Relaxed surfaces of GdNi7O12 (Im-3)

Miller indices refer to the conventional cell with roughly a = 7.2 Å. A slab's termination, or an adsorbate's site, needn't be the most stable one. Unless it was free, the lattice is the bulk crystal's, which may come from another functional.

A (110) slab (4 Gd, 28 Ni and 48 O atoms, net moment 14.6 μB), relaxed in RPBE with the first 30 atoms held:
80
Lattice="6.3111 0 0 -2.1037 11.9003 0 0 0 25.686" pbc="T T F"
O 4.783 3.382 11.751
O 0.575 9.332 11.751
Ni 2.104 1.488 11.855
Ni 5.259 1.488 11.855
Ni 0 4.463 11.855
Ni 3.156 4.463 11.855
Ni 1.052 7.438 11.855
Ni 4.207 7.438 11.855
Ni -1.052 10.413 11.855
Ni 2.104 10.413 11.855
O 1.528 5.543 11.959
O 3.632 11.494 11.959
O 0.575 1.938 12.843
O 4.123 5.846 12.843
O 2.679 7.888 12.843
O -0.085 11.797 12.843
O 4.292 1.324 13.547
O 2.679 3.605 13.547
O 0.085 7.274 13.547
O -1.528 9.556 13.547
O 0.085 4.523 13.727
O 2.188 10.473 13.727
Gd 0 0 14.432
Ni 3.156 0 14.432
Ni 1.052 2.975 14.432
Ni 4.207 2.975 14.432
Ni -1.052 5.95 14.432
Gd 2.104 5.95 14.432
Ni 0 8.925 14.432
Ni 3.156 8.925 14.432
O 5.378 3.29 7.25
O 0.242 2.815 7.432
O 4.615 0.494 8.409
O 2.143 4.21 8.422
O 0.434 6.477 8.405
O 4.153 10.109 8.394
O 2.302 1.586 8.595
O 4.385 7.549 8.6
Ni 1.975 5.846 9.181
Ni 4.045 11.774 9.168
Ni 3.123 0.017 9.331
Ni 1.058 2.937 9.255
Ni 5.247 5.975 9.324
Ni 3.175 8.874 9.315
Gd 4.068 2.88 9.359
Gd -0.156 8.819 9.391
O -0.162 4.342 9.929
O 1.901 10.258 9.895
O -0.165 1.612 10.02
O 3.618 5.276 10.026
O 1.936 7.596 9.987
O -0.615 11.187 9.987
O 2.15 3.065 10.892
O -0.563 6.997 10.939
O 4.287 9.039 10.943
O 3.639 1.014 10.954
O 1.884 1.37 15.16
O 4.023 7.285 15.181
O 5.703 2.3 15.292
O 4.104 4.627 15.274
O 1.501 8.469 15.539
O -0.016 10.476 15.54
O 1.548 4.129 16.014
O 3.55 10.009 15.987
O -0.072 6.069 16.154
Ni 1.755 10.251 16.224
O 3.968 0.176 16.362
Ni -0.015 4.362 17.001
Ni 1.87 1.513 17.054
Ni 5.23 1.486 17.053
Ni 3.175 4.373 17.057
Ni 4.43 6.824 17.055
Ni 0.98 7.409 17.109
Ni -1.203 10.144 17.073
O 0.484 0.249 17.193
O 2.574 6.356 17.32
O 3.395 2.538 17.366
O -0.693 8.331 17.552
O 0.178 2.685 17.767
O 4.75 4.96 17.87

A (110) slab (4 Gd, 28 Ni and 48 O atoms, net moment 15 μB), relaxed in RPBE with the first 42 atoms held:
80
Lattice="6.3111 0 0 -2.1037 11.9003 0 0 0 25.686" pbc="T T F"
O 5.378 3.29 6
O 0.242 2.815 6.182
O 4.153 10.109 7.144
O 4.615 0.494 7.159
O 2.143 4.21 7.172
O 0.434 6.477 7.155
O 2.302 1.586 7.345
O 4.385 7.549 7.35
Ni 1.975 5.846 7.931
Ni 4.045 11.774 7.918
Ni 1.058 2.937 8.005
Ni 3.123 0.017 8.081
Gd 4.068 2.88 8.109
Ni 5.247 5.975 8.074
Gd -0.156 8.819 8.141
Ni 3.175 8.874 8.065
O 1.901 10.258 8.645
O -0.162 4.342 8.679
O 1.936 7.596 8.737
O -0.615 11.187 8.737
O -0.165 1.612 8.77
O 3.618 5.276 8.776
O 2.15 3.065 9.642
O 3.639 1.014 9.704
O -0.563 6.997 9.689
O 4.287 9.039 9.693
O 4.783 3.382 10.501
O 0.575 9.332 10.501
Ni 2.104 1.488 10.605
Ni 5.259 1.488 10.605
Ni 0 4.463 10.605
Ni 3.156 4.463 10.605
Ni 1.052 7.438 10.605
Ni 4.207 7.438 10.605
Ni -1.052 10.413 10.605
Ni 2.104 10.413 10.605
O 1.528 5.543 10.709
O 3.632 11.494 10.709
O 0.575 1.938 11.593
O 4.123 5.846 11.593
O 2.679 7.888 11.593
O -0.085 11.797 11.593
O 4.323 1.331 12.32
O 2.677 3.595 12.305
O 0.21 7.292 12.429
O -1.431 9.623 12.377
O 0.125 4.558 12.479
O 2.189 10.484 12.477
Gd 6.272 0.037 13.084
Ni 4.229 2.994 13.147
Gd 2.165 5.871 13.104
Ni 3.108 0.1 13.2
Ni 1.031 2.984 13.209
Ni -1.038 5.94 13.167
Ni 3.247 8.882 13.164
Ni 0.066 8.953 13.252
O 1.837 1.389 13.945
O 4.05 7.26 13.917
O 5.701 2.332 14.049
O 4.127 4.621 14.012
O 1.572 8.512 14.338
O 0.056 10.515 14.344
O 3.618 10.034 14.705
O 1.546 4.151 14.775
O -0.096 6.077 14.937
Ni 1.832 10.294 14.956
O 4.017 0.219 15.094
Ni 1.862 1.537 15.848
Ni 5.266 1.5 15.803
Ni -0.014 4.376 15.767
Ni 3.173 4.392 15.817
Ni 4.449 6.831 15.807
Ni 1.003 7.405 15.838
Ni -1.18 10.197 15.83
O 0.51 0.246 16.053
O 3.377 2.567 16.131
O 2.592 6.366 16.084
O -0.672 8.357 16.271
O 0.194 2.697 16.534
O 4.748 4.965 16.639

A (110) slab (4 Gd, 28 Ni and 48 O atoms, net moment 14.6 μB), relaxed in RPBE with the first 42 atoms held:
80
Lattice="6.3111 0 0 -2.1037 11.9003 0 0 0 25.686" pbc="T T F"
O 4.75 4.96 6.566
O 0.178 2.685 6.669
O -0.693 8.331 6.884
O 3.395 2.538 7.07
O 2.574 6.356 7.116
O 0.484 0.249 7.243
Ni 0.98 7.409 7.326
Ni 1.87 1.513 7.382
Ni 5.23 1.486 7.383
Ni -0.015 4.362 7.435
Ni 3.175 4.373 7.379
Ni 4.43 6.824 7.381
Ni -1.203 10.144 7.363
O 3.968 0.176 8.074
Ni 1.755 10.251 8.212
O -0.072 6.069 8.282
O 1.548 4.129 8.422
O 3.55 10.009 8.449
O 1.501 8.469 8.897
O -0.016 10.476 8.896
O 5.703 2.3 9.144
O 4.104 4.627 9.162
O 1.884 1.37 9.276
O 4.023 7.285 9.255
Gd 0 0 10.004
Ni 3.156 0 10.004
Ni 1.052 2.975 10.004
Ni 4.207 2.975 10.004
Ni -1.052 5.95 10.004
Gd 2.104 5.95 10.004
Ni 0 8.925 10.004
Ni 3.156 8.925 10.004
O 0.085 4.523 10.709
O 2.188 10.473 10.709
O 4.292 1.324 10.888
O 2.679 3.605 10.888
O 0.085 7.274 10.888
O -1.528 9.556 10.888
O 0.575 1.938 11.593
O 4.123 5.846 11.593
O 2.679 7.888 11.593
O -0.085 11.797 11.593
Ni 2.108 1.497 12.52
O 1.527 5.54 12.473
Ni 4.225 7.45 12.503
O 3.625 11.491 12.469
Ni 5.266 1.484 12.587
Ni -0.012 4.438 12.608
Ni 3.147 4.476 12.609
Ni 1.068 7.429 12.592
Ni -1.057 10.432 12.592
Ni 2.078 10.399 12.612
O 4.766 3.367 12.709
O 0.554 9.322 12.684
O 3.627 1.006 13.461
O 2.128 3.06 13.528
O -0.57 6.988 13.473
O 4.275 9.036 13.467
O -0.184 1.605 14.422
O 3.605 5.258 14.425
O -0.632 11.179 14.448
O -0.173 4.332 14.518
O 1.922 7.585 14.45
O 1.879 10.245 14.548
Gd -0.173 8.808 15.033
Ni 3.105 0.013 15.094
Gd 4.053 2.865 15.078
Ni 5.23 5.973 15.099
Ni 3.165 8.86 15.106
Ni 1.046 2.922 15.178
Ni 1.958 5.834 15.262
Ni 4.027 11.764 15.268
O 2.287 1.574 15.832
O 4.37 7.539 15.821
O 4.596 0.483 16.023
O 2.126 4.197 16.018
O 0.416 6.472 16.026
O 4.139 10.097 16.031
O 0.231 2.798 17.005
O 5.369 3.275 17.188

A (110) slab with H added as an adsorbate (4 Gd, 1 H, 28 Ni and 48 O atoms, net moment 17.4 μB), relaxed in RPBE with the first 42 atoms held:
81
Lattice="6.3111 0 0 -2.1037 11.9003 0 0 0 25.686" pbc="T T F"
O 4.75 4.96 6.566
O 0.178 2.685 6.669
O -0.693 8.331 6.884
O 3.395 2.538 7.07
O 2.574 6.356 7.116
O 0.484 0.249 7.243
Ni 0.98 7.409 7.326
Ni 1.87 1.513 7.382
Ni 5.23 1.486 7.383
Ni -0.015 4.362 7.435
Ni 3.175 4.373 7.379
Ni 4.43 6.824 7.381
Ni -1.203 10.144 7.363
O 3.968 0.176 8.074
Ni 1.755 10.251 8.212
O -0.072 6.069 8.282
O 1.548 4.129 8.422
O 3.55 10.009 8.449
O 1.501 8.469 8.897
O -0.016 10.476 8.896
O 5.703 2.3 9.144
O 4.104 4.627 9.162
O 1.884 1.37 9.276
O 4.023 7.285 9.255
Gd 0 0 10.004
Ni 3.156 0 10.004
Ni 1.052 2.975 10.004
Ni 4.207 2.975 10.004
Ni -1.052 5.95 10.004
Gd 2.104 5.95 10.004
Ni 0 8.925 10.004
Ni 3.156 8.925 10.004
O 0.085 4.523 10.709
O 2.188 10.473 10.709
O 4.292 1.324 10.888
O 2.679 3.605 10.888
O 0.085 7.274 10.888
O -1.528 9.556 10.888
O 0.575 1.938 11.593
O 4.123 5.846 11.593
O 2.679 7.888 11.593
O -0.085 11.797 11.593
O 1.58 5.548 12.382
Ni 2.132 1.479 12.518
Ni 4.206 7.438 12.528
O 3.629 11.5 12.472
Ni 5.267 1.507 12.6
Ni 3.183 4.442 12.62
Ni 0.055 4.489 12.569
Ni 1.055 7.429 12.588
Ni -1.066 10.433 12.6
Ni 2.06 10.428 12.63
O 0.533 9.337 12.693
O 4.827 3.396 12.837
O 3.627 0.879 13.418
O -0.616 6.985 13.536
O 4.251 9.036 13.474
O 2.234 3.005 13.569
O -0.215 1.635 14.424
O 0.187 4.57 14.393
O 3.571 5.192 14.396
O 1.909 7.585 14.376
O -0.664 11.177 14.469
O 1.844 10.231 14.575
Ni 3.058 0.011 15.119
Ni 0.98 2.943 15.131
Ni 5.255 5.882 15.142
Gd -0.212 8.77 15.062
Ni 3.14 8.855 15.103
Gd 4.069 2.791 15.236
Ni 1.947 5.912 15.198
Ni 4.009 11.766 15.287
O 4.295 7.488 15.841
O 2.197 1.571 15.855
O 4.564 0.488 16.043
O 4.107 10.086 16.041
O 0.438 6.567 16.06
O 2.057 4.242 16.178
O 4.995 4.451 16.606
O -0.411 3.395 16.743
H 1.499 4.294 16.981

A (110) slab (4 Gd, 28 Ni and 48 O atoms, net moment 16.4 μB), relaxed in RPBE with the first 42 atoms held:
80
Lattice="6.3111 0 0 -2.1037 11.9003 0 0 0 25.686" pbc="T T F"
O 4.75 4.96 6.566
O 0.178 2.685 6.669
O -0.693 8.331 6.884
O 3.395 2.538 7.07
O 2.574 6.356 7.116
O 0.484 0.249 7.243
Ni 0.98 7.409 7.326
Ni 1.87 1.513 7.382
Ni 5.23 1.486 7.383
Ni -0.015 4.362 7.435
Ni 3.175 4.373 7.379
Ni 4.43 6.824 7.381
Ni -1.203 10.144 7.363
O 3.968 0.176 8.074
Ni 1.755 10.251 8.212
O -0.072 6.069 8.282
O 1.548 4.129 8.422
O 3.55 10.009 8.449
O 1.501 8.469 8.897
O -0.016 10.476 8.896
O 5.703 2.3 9.144
O 4.104 4.627 9.162
O 1.884 1.37 9.276
O 4.023 7.285 9.255
Gd 0 0 10.004
Ni 3.156 0 10.004
Ni 1.052 2.975 10.004
Ni 4.207 2.975 10.004
Ni -1.052 5.95 10.004
Gd 2.104 5.95 10.004
Ni 0 8.925 10.004
Ni 3.156 8.925 10.004
O 0.085 4.523 10.709
O 2.188 10.473 10.709
O 4.292 1.324 10.888
O 2.679 3.605 10.888
O 0.085 7.274 10.888
O -1.528 9.556 10.888
O 0.575 1.938 11.593
O 4.123 5.846 11.593
O 2.679 7.888 11.593
O -0.085 11.797 11.593
O 1.561 5.545 12.422
Ni 2.137 1.493 12.49
Ni 4.204 7.439 12.525
O 3.623 11.5 12.473
Ni 5.273 1.5 12.602
Ni 0.025 4.483 12.592
Ni 3.179 4.463 12.601
Ni 1.065 7.419 12.605
Ni -1.065 10.433 12.595
Ni 2.065 10.409 12.616
O 0.539 9.325 12.679
O 4.81 3.39 12.801
O 3.631 0.961 13.444
O 2.213 3.042 13.491
O -0.625 6.969 13.542
O 4.255 9.038 13.466
O 3.572 5.193 14.425
O 1.918 7.566 14.41
O -0.209 1.65 14.451
O 0.061 4.502 14.467
O -0.651 11.183 14.451
O 1.848 10.235 14.557
Gd -0.182 8.8 15.038
Ni 3.082 0.007 15.099
Gd 4.02 2.819 15.14
Ni 1.073 2.914 15.076
Ni 3.143 8.864 15.094
Ni 1.899 5.803 15.226
Ni 5.195 5.967 15.174
Ni 4.014 11.779 15.275
O 2.229 1.573 15.817
O 4.313 7.561 15.845
O 4.575 0.507 16.029
O 0.43 6.579 16.046
O 4.11 10.11 16.024
O 2.021 4.138 16.053
O 4.869 5.199 16.99
O 4.982 3.931 17.149

A (110) slab with S added as an adsorbate (4 Gd, 28 Ni, 48 O and 1 S atoms, net moment 18.5 μB), relaxed in RPBE with the first 42 atoms held:
81
Lattice="6.3111 0 0 -2.1037 11.9003 0 0 0 25.686" pbc="T T F"
O 4.75 4.96 6.566
O 0.178 2.685 6.669
O -0.693 8.331 6.884
O 3.395 2.538 7.07
O 2.574 6.356 7.116
O 0.484 0.249 7.243
Ni 0.98 7.409 7.326
Ni 1.87 1.513 7.382
Ni 5.23 1.486 7.383
Ni -0.015 4.362 7.435
Ni 3.175 4.373 7.379
Ni 4.43 6.824 7.381
Ni -1.203 10.144 7.363
O 3.968 0.176 8.074
Ni 1.755 10.251 8.212
O -0.072 6.069 8.282
O 1.548 4.129 8.422
O 3.55 10.009 8.449
O 1.501 8.469 8.897
O -0.016 10.476 8.896
O 5.703 2.3 9.144
O 4.104 4.627 9.162
O 1.884 1.37 9.276
O 4.023 7.285 9.255
Gd 0 0 10.004
Ni 3.156 0 10.004
Ni 1.052 2.975 10.004
Ni 4.207 2.975 10.004
Ni -1.052 5.95 10.004
Gd 2.104 5.95 10.004
Ni 0 8.925 10.004
Ni 3.156 8.925 10.004
O 0.085 4.523 10.709
O 2.188 10.473 10.709
O 4.292 1.324 10.888
O 2.679 3.605 10.888
O 0.085 7.274 10.888
O -1.528 9.556 10.888
O 0.575 1.938 11.593
O 4.123 5.846 11.593
O 2.679 7.888 11.593
O -0.085 11.797 11.593
O 1.597 5.553 12.396
O 3.642 11.489 12.416
Ni 2.161 1.466 12.503
Ni 4.192 7.432 12.53
Ni 5.282 1.487 12.579
Ni 0.092 4.498 12.609
Ni 1.041 7.416 12.602
Ni -1.063 10.44 12.585
Ni 2.057 10.432 12.623
Ni 3.197 4.47 12.676
O 0.524 9.339 12.684
O 4.859 3.409 12.889
O 3.665 0.807 13.355
O 4.242 9.048 13.464
O 2.341 2.98 13.568
O -0.689 6.925 13.562
O -0.151 1.56 14.322
O 1.92 7.566 14.357
O -0.608 11.252 14.441
O 0.273 4.506 14.477
O 1.827 10.23 14.581
O 3.485 5.128 14.679
Ni 1.195 2.85 15.02
Gd -0.236 8.88 15.019
Ni 3.167 0.058 15.107
Ni 3.111 8.881 15.102
Gd 4.375 2.845 15.236
Ni 5.125 6.028 15.248
Ni 4.077 11.773 15.256
Ni 1.775 5.99 15.368
O 2.457 1.686 15.789
O 4.191 7.582 15.899
O 4.669 0.501 16.031
O 0.3 6.85 16.032
O 4.148 10.113 16
O 0.134 2.754 16.699
O 5.168 4.804 16.913
O 1.496 4.784 16.965
S 0.18 4.14 17.475

A (110) slab (4 Gd, 28 Ni and 48 O atoms, net moment 14.5 μB), relaxed in RPBE with the first 42 atoms held:
80
Lattice="6.3111 0 0 -2.1037 11.9003 0 0 0 25.686" pbc="T T F"
O 4.75 4.96 6.566
O 0.178 2.685 6.669
O -0.693 8.331 6.884
O 3.395 2.538 7.07
O 2.574 6.356 7.116
O 0.484 0.249 7.243
Ni 0.98 7.409 7.326
Ni 1.87 1.513 7.382
Ni 5.23 1.486 7.383
Ni -0.015 4.362 7.435
Ni 3.175 4.373 7.379
Ni 4.43 6.824 7.381
Ni -1.203 10.144 7.363
O 3.968 0.176 8.074
Ni 1.755 10.251 8.212
O -0.072 6.069 8.282
O 1.548 4.129 8.422
O 3.55 10.009 8.449
O 1.501 8.469 8.897
O -0.016 10.476 8.896
O 5.703 2.3 9.144
O 4.104 4.627 9.162
O 1.884 1.37 9.276
O 4.023 7.285 9.255
Gd 0 0 10.004
Ni 3.156 0 10.004
Ni 1.052 2.975 10.004
Ni 4.207 2.975 10.004
Ni -1.052 5.95 10.004
Gd 2.104 5.95 10.004
Ni 0 8.925 10.004
Ni 3.156 8.925 10.004
O 0.085 4.523 10.709
O 2.188 10.473 10.709
O 4.292 1.324 10.888
O 2.679 3.605 10.888
O 0.085 7.274 10.888
O -1.528 9.556 10.888
O 0.575 1.938 11.593
O 4.123 5.846 11.593
O 2.679 7.888 11.593
O -0.085 11.797 11.593
O 1.583 5.55 12.39
O 3.648 11.503 12.443
Ni 2.131 1.48 12.523
Ni 4.216 7.44 12.533
Ni 5.275 1.508 12.605
Ni 3.193 4.441 12.616
Ni 0.064 4.48 12.586
Ni 1.073 7.434 12.606
Ni -1.048 10.442 12.596
Ni 2.075 10.445 12.627
O 0.551 9.348 12.699
O 4.835 3.394 12.875
O 3.643 0.826 13.357
O 2.21 3.027 13.53
O -0.598 6.995 13.546
O 4.272 9.051 13.467
O -0.115 1.581 14.337
O 3.568 5.295 14.324
O 0.165 4.563 14.421
O 1.927 7.593 14.416
O -0.608 11.211 14.456
O 1.885 10.255 14.568
Ni 3.137 0.079 15.085
Gd -0.163 8.825 15.051
Ni 3.169 8.874 15.091
Ni 1.097 2.933 15.158
Ni 1.917 5.824 15.218
Ni 5.221 5.958 15.169
Ni 4.056 11.792 15.26
Gd 4.238 3.001 15.415
O 2.353 1.62 15.843
O 4.341 7.571 15.839
O 4.634 0.511 16.021
O 0.446 6.575 16.045
O 4.156 10.115 16.014
O 2.108 4.214 16.056
O -0.058 2.823 16.532
O 4.769 4.909 16.553

A (110) slab with O added as an adsorbate (4 Gd, 28 Ni and 49 O atoms, net moment 20.1 μB), relaxed in RPBE with the first 42 atoms held:
81
Lattice="6.3111 0 0 -2.1037 11.9003 0 0 0 25.686" pbc="T T F"
O 5.378 3.29 6
O 0.242 2.815 6.182
O 4.153 10.109 7.144
O 4.615 0.494 7.159
O 2.143 4.21 7.172
O 0.434 6.477 7.155
O 2.302 1.586 7.345
O 4.385 7.549 7.35
Ni 1.975 5.846 7.931
Ni 4.045 11.774 7.918
Ni 1.058 2.937 8.005
Ni 3.123 0.017 8.081
Gd 4.068 2.88 8.109
Ni 5.247 5.975 8.074
Gd -0.156 8.819 8.141
Ni 3.175 8.874 8.065
O 1.901 10.258 8.645
O -0.162 4.342 8.679
O 1.936 7.596 8.737
O -0.615 11.187 8.737
O -0.165 1.612 8.77
O 3.618 5.276 8.776
O 2.15 3.065 9.642
O 3.639 1.014 9.704
O -0.563 6.997 9.689
O 4.287 9.039 9.693
O 4.783 3.382 10.501
O 0.575 9.332 10.501
Ni 2.104 1.488 10.605
Ni 5.259 1.488 10.605
Ni 0 4.463 10.605
Ni 3.156 4.463 10.605
Ni 1.052 7.438 10.605
Ni 4.207 7.438 10.605
Ni -1.052 10.413 10.605
Ni 2.104 10.413 10.605
O 1.528 5.543 10.709
O 3.632 11.494 10.709
O 0.575 1.938 11.593
O 4.123 5.846 11.593
O 2.679 7.888 11.593
O -0.085 11.797 11.593
O 4.315 1.315 12.337
O 2.687 3.615 12.319
O 0.177 7.277 12.356
O -1.439 9.637 12.37
O 0.133 4.56 12.479
O 2.204 10.488 12.477
Gd 6.296 0.055 13.092
Ni -1.025 5.942 13.138
Gd 2.165 5.949 13.148
Ni 3.128 0.037 13.235
Ni 1.038 2.995 13.206
Ni 4.231 2.99 13.157
Ni 0.088 8.929 13.199
Ni 3.214 8.921 13.152
O 1.877 1.4 13.934
O 4.083 7.29 13.895
O 5.709 2.323 14.048
O 4.161 4.624 14.027
O 1.589 8.34 14.131
O 0.118 10.47 14.302
O 3.595 10.067 14.636
O 1.528 4.174 14.786
O -0.055 6.17 15.075
O 3.974 0.246 15.244
Ni 1.846 10.224 15.336
Ni 4.463 6.65 15.665
Ni -1.2 10.17 15.733
Ni 1.897 1.533 15.823
Ni 5.237 1.538 15.822
Ni 0.006 4.404 15.817
Ni 3.145 4.413 15.817
Ni 0.968 7.602 15.915
O 0.512 0.275 15.955
O 2.648 6.373 16.003
O 3.385 2.595 16.144
O -0.79 8.367 16.201
O 0.186 2.722 16.535
O 4.726 5.023 16.677
O 1.638 9.09 16.71

A (110) slab with O added as an adsorbate (4 Gd, 28 Ni and 49 O atoms, net moment 16.3 μB), relaxed in RPBE with the first 42 atoms held:
81
Lattice="6.3111 0 0 -2.1037 11.9003 0 0 0 25.686" pbc="T T F"
O 4.75 4.96 6.566
O 0.178 2.685 6.669
O -0.693 8.331 6.884
O 3.395 2.538 7.07
O 2.574 6.356 7.116
O 0.484 0.249 7.243
Ni 0.98 7.409 7.326
Ni 1.87 1.513 7.382
Ni 5.23 1.486 7.383
Ni -0.015 4.362 7.435
Ni 3.175 4.373 7.379
Ni 4.43 6.824 7.381
Ni -1.203 10.144 7.363
O 3.968 0.176 8.074
Ni 1.755 10.251 8.212
O -0.072 6.069 8.282
O 1.548 4.129 8.422
O 3.55 10.009 8.449
O 1.501 8.469 8.897
O -0.016 10.476 8.896
O 5.703 2.3 9.144
O 4.104 4.627 9.162
O 1.884 1.37 9.276
O 4.023 7.285 9.255
Gd 0 0 10.004
Ni 3.156 0 10.004
Ni 1.052 2.975 10.004
Ni 4.207 2.975 10.004
Ni -1.052 5.95 10.004
Gd 2.104 5.95 10.004
Ni 0 8.925 10.004
Ni 3.156 8.925 10.004
O 0.085 4.523 10.709
O 2.188 10.473 10.709
O 4.292 1.324 10.888
O 2.679 3.605 10.888
O 0.085 7.274 10.888
O -1.528 9.556 10.888
O 0.575 1.938 11.593
O 4.123 5.846 11.593
O 2.679 7.888 11.593
O -0.085 11.797 11.593
O 3.682 11.507 12.4
Ni 2.078 1.488 12.544
O 1.499 5.548 12.475
Ni 4.231 7.442 12.498
Ni 5.241 1.475 12.59
Ni -0.049 4.449 12.586
Ni 3.104 4.479 12.607
Ni 1.073 7.448 12.611
Ni -1.013 10.401 12.602
Ni 2.175 10.429 12.59
O 4.727 3.365 12.68
O 0.636 9.345 12.816
O 3.572 1.029 13.523
O -0.569 6.98 13.484
O 4.296 9.003 13.476
O 2.093 3.028 13.595
O 6.026 1.593 14.417
O 3.575 5.268 14.421
O -0.619 11.055 14.428
O -0.273 4.318 14.494
O 1.908 7.609 14.487
O 2.289 10.485 14.481
Gd 4.065 2.935 14.989
Ni 5.21 5.955 15.109
Gd -0.209 8.74 15.105
Ni 3.196 8.824 15.119
Ni 1.009 11.831 15.101
Ni 0.914 2.971 15.19
Ni 1.953 5.834 15.278
Ni 3.979 11.705 15.333
O 4.356 7.498 15.852
O 1.909 1.293 15.97
O 2.077 4.167 15.998
O 0.404 6.442 16.038
O 4.493 0.477 16.127
O 4.142 10.002 16.141
O 0.957 0.563 16.604
O 0.039 3.028 17.001
O 5.178 3.533 17.14

A (110) slab (4 Gd, 28 Ni and 48 O atoms, net moment 16.4 μB), relaxed in RPBE with the first 42 atoms held:
80
Lattice="6.3111 0 0 -2.1037 11.9003 0 0 0 25.686" pbc="T T F"
O 5.378 3.29 6
O 0.242 2.815 6.182
O 4.153 10.109 7.144
O 4.615 0.494 7.159
O 2.143 4.21 7.172
O 0.434 6.477 7.155
O 2.302 1.586 7.345
O 4.385 7.549 7.35
Ni 1.975 5.846 7.931
Ni 4.045 11.774 7.918
Ni 1.058 2.937 8.005
Ni 3.123 0.017 8.081
Gd 4.068 2.88 8.109
Ni 5.247 5.975 8.074
Gd -0.156 8.819 8.141
Ni 3.175 8.874 8.065
O 1.901 10.258 8.645
O -0.162 4.342 8.679
O 1.936 7.596 8.737
O -0.615 11.187 8.737
O -0.165 1.612 8.77
O 3.618 5.276 8.776
O 2.15 3.065 9.642
O 3.639 1.014 9.704
O -0.563 6.997 9.689
O 4.287 9.039 9.693
O 4.783 3.382 10.501
O 0.575 9.332 10.501
Ni 2.104 1.488 10.605
Ni 5.259 1.488 10.605
Ni 0 4.463 10.605
Ni 3.156 4.463 10.605
Ni 1.052 7.438 10.605
Ni 4.207 7.438 10.605
Ni -1.052 10.413 10.605
Ni 2.104 10.413 10.605
O 1.528 5.543 10.709
O 3.632 11.494 10.709
O 0.575 1.938 11.593
O 4.123 5.846 11.593
O 2.679 7.888 11.593
O -0.085 11.797 11.593
O 4.313 1.331 12.312
O 2.667 3.61 12.317
O 0.212 7.286 12.439
O -1.433 9.613 12.382
O 0.125 4.567 12.48
O 2.213 10.483 12.479
Gd 6.269 0.037 13.086
Gd 2.17 5.877 13.086
Ni 3.111 0.102 13.193
Ni 1.006 2.994 13.213
Ni 4.218 2.993 13.152
Ni -1.039 5.942 13.166
Ni 3.254 8.888 13.182
Ni 0.078 8.96 13.235
O 1.832 1.404 13.949
O 4.016 7.248 13.939
O 5.69 2.32 14.04
O 4.144 4.601 14.028
O 1.584 8.513 14.313
O 0.081 10.549 14.285
O 1.441 4.172 14.788
O 3.649 9.999 14.753
Ni 1.857 10.291 14.943
O 4.043 0.215 15.056
O -0.214 6.168 15.09
Ni 4.319 6.489 15.653
Ni 1.82 1.54 15.839
Ni 5.226 1.514 15.797
Ni -0.1 4.387 15.814
Ni -1.101 10.278 15.843
Ni 3.022 4.345 15.876
Ni 0.996 7.523 15.897
O 0.475 0.286 16.036
O 2.523 6.302 16.046
O 3.312 2.551 16.135
O -0.314 8.736 16.446
O 0.1 2.727 16.554
O 4.614 4.972 16.709

A (110) slab with N added as an adsorbate (4 Gd, 1 N, 28 Ni and 48 O atoms, net moment 17.5 μB), relaxed in RPBE with the first 42 atoms held:
81
Lattice="6.3111 0 0 -2.1037 11.9003 0 0 0 25.686" pbc="T T F"
O 5.378 3.29 6
O 0.242 2.815 6.182
O 4.153 10.109 7.144
O 4.615 0.494 7.159
O 2.143 4.21 7.172
O 0.434 6.477 7.155
O 2.302 1.586 7.345
O 4.385 7.549 7.35
Ni 1.975 5.846 7.931
Ni 4.045 11.774 7.918
Ni 1.058 2.937 8.005
Ni 3.123 0.017 8.081
Gd 4.068 2.88 8.109
Ni 5.247 5.975 8.074
Gd -0.156 8.819 8.141
Ni 3.175 8.874 8.065
O 1.901 10.258 8.645
O -0.162 4.342 8.679
O 1.936 7.596 8.737
O -0.615 11.187 8.737
O -0.165 1.612 8.77
O 3.618 5.276 8.776
O 2.15 3.065 9.642
O 3.639 1.014 9.704
O -0.563 6.997 9.689
O 4.287 9.039 9.693
O 4.783 3.382 10.501
O 0.575 9.332 10.501
Ni 2.104 1.488 10.605
Ni 5.259 1.488 10.605
Ni 0 4.463 10.605
Ni 3.156 4.463 10.605
Ni 1.052 7.438 10.605
Ni 4.207 7.438 10.605
Ni -1.052 10.413 10.605
Ni 2.104 10.413 10.605
O 1.528 5.543 10.709
O 3.632 11.494 10.709
O 0.575 1.938 11.593
O 4.123 5.846 11.593
O 2.679 7.888 11.593
O -0.085 11.797 11.593
O 4.264 1.367 12.277
O 2.654 3.626 12.327
O 0.236 7.308 12.432
O -1.403 9.647 12.409
O 0.152 4.564 12.482
O 2.178 10.47 12.482
Gd 6.195 0.036 13.085
Ni 4.201 3.017 13.129
Gd 2.189 5.891 13.063
Ni 3.071 0.101 13.218
Ni 1.012 2.964 13.182
Ni -1.017 5.927 13.152
Ni 3.276 8.904 13.184
Ni 0.089 8.961 13.305
O 4.092 7.286 13.934
O 1.756 1.329 14.035
O 5.689 2.348 14.007
O 4.119 4.631 14.036
O 1.611 8.504 14.392
O 0.061 10.449 14.51
O 4.254 0.238 14.785
O 3.696 10.064 14.772
O -0.013 6.024 14.915
O 1.54 3.972 14.998
Ni 1.878 10.298 14.954
Ni 4.904 1.846 15.666
Ni 4.508 6.638 15.684
Ni 1.626 2.11 15.816
Ni -0.049 4.414 15.88
Ni 1.106 7.317 15.852
Ni 3.188 4.46 15.961
Ni -1.2 9.74 15.976
O 2.696 6.335 16.091
O 3.369 2.606 16.359
O -0.53 8.038 16.403
O -0.055 2.686 16.623
O 4.776 5.085 16.771
N -1.022 10.868 17.265
O -0.441 11.887 17.403
